Relaxed point defects in Mn6N5 (C2/m)

Each is one defect in a periodic cell, named by the atoms that it adds and removes. Nearby atoms may have rearranged, and its site needn't be the most stable one. Unless it was free, the lattice is the bulk crystal's, which may come from another functional.

One N vacancy (Mn48N39, net moment 1.1 μB), relaxed in r2SCAN:
87
Lattice="3.2574 0 -9.5407 -10.0955 0 -0.1146 5.0477 8.9158 0.0573" pbc="T T T"
N -1.784 3.003 -9.596
N -1.784 5.913 -9.596
N 3.252 3.032 -9.506
N 3.252 5.884 -9.506
Mn -3.478 0.014 -8.418
Mn -5.985 1.501 -8.428
Mn -0.933 1.495 -8.373
Mn 1.575 2.928 -8.371
Mn -3.463 2.974 -8.401
Mn -0.933 4.458 -8.389
Mn -3.463 5.942 -8.401
Mn 1.575 5.987 -8.371
Mn -0.933 7.42 -8.373
Mn 4.042 4.458 -8.293
Mn 4.11 7.415 -8.314
Mn 6.618 8.901 -8.303
N -5.129 0 -7.241
N -0.081 0 -7.184
N -2.605 1.423 -7.213
N 2.443 1.41 -7.155
N -5.169 3.07 -7.245
N -0.04 3.07 -7.18
N -2.605 4.458 -7.213
N -0.04 5.845 -7.18
N -2.605 7.493 -7.213
N 2.443 7.506 -7.155
N 4.926 5.845 -7.131
Mn -4.276 1.495 -6.053
Mn -1.732 0.014 -6.008
Mn 0.776 1.501 -5.997
Mn -1.747 2.974 -6.025
Mn -4.276 4.458 -6.037
Mn 0.845 4.458 -6.018
Mn -1.747 5.942 -6.025
Mn 0.776 7.415 -5.997
Mn -1.732 8.901 -6.008
Mn 3.311 2.928 -5.94
Mn 3.311 5.987 -5.94
Mn 5.819 7.42 -5.938
N -5.929 1.424 -4.845
N -0.891 1.469 -4.797
N -3.425 3.003 -4.829
N 1.634 3.032 -4.805
N -3.425 5.913 -4.829
N 1.634 5.884 -4.805
N -0.891 7.447 -4.797
N 4.167 7.492 -4.73
Mn -7.605 1.493 -3.665
Mn -0.053 0.009 -3.583
Mn -2.563 1.491 -3.602
Mn -5.083 2.964 -3.624
Mn -0.039 2.974 -3.575
Mn -2.58 4.458 -3.618
Mn 2.475 4.458 -3.577
Mn -0.039 5.942 -3.575
Mn -5.083 5.952 -3.624
Mn -2.563 7.425 -3.602
Mn 2.49 7.423 -3.55
Mn -0.053 8.907 -3.583
N -6.757 0 -2.471
N -6.756 3.045 -2.478
N -1.71 0 -2.414
N -4.233 1.406 -2.442
N 0.814 1.417 -2.385
N -1.71 3.045 -2.407
N -4.233 4.458 -2.442
N 0.814 4.458 -2.385
N -1.71 5.87 -2.407
N 3.339 5.87 -2.364
N -4.233 7.509 -2.442
N 0.814 7.499 -2.385
Mn -8.413 0.009 -1.302
Mn -5.903 1.491 -1.283
Mn -3.384 2.964 -1.261
Mn -5.887 4.458 -1.267
Mn -3.384 5.952 -1.261
Mn -0.862 1.493 -1.22
Mn 1.668 2.974 -1.195
Mn -0.847 4.458 -1.193
Mn 1.668 5.942 -1.195
Mn -0.862 7.423 -1.22
Mn 4.192 7.425 -1.168
Mn 1.682 8.907 -1.187
N -7.576 1.469 -0.088
N -2.538 1.424 -0.04
N 2.519 7.447 0.026
N -2.538 7.492 -0.04
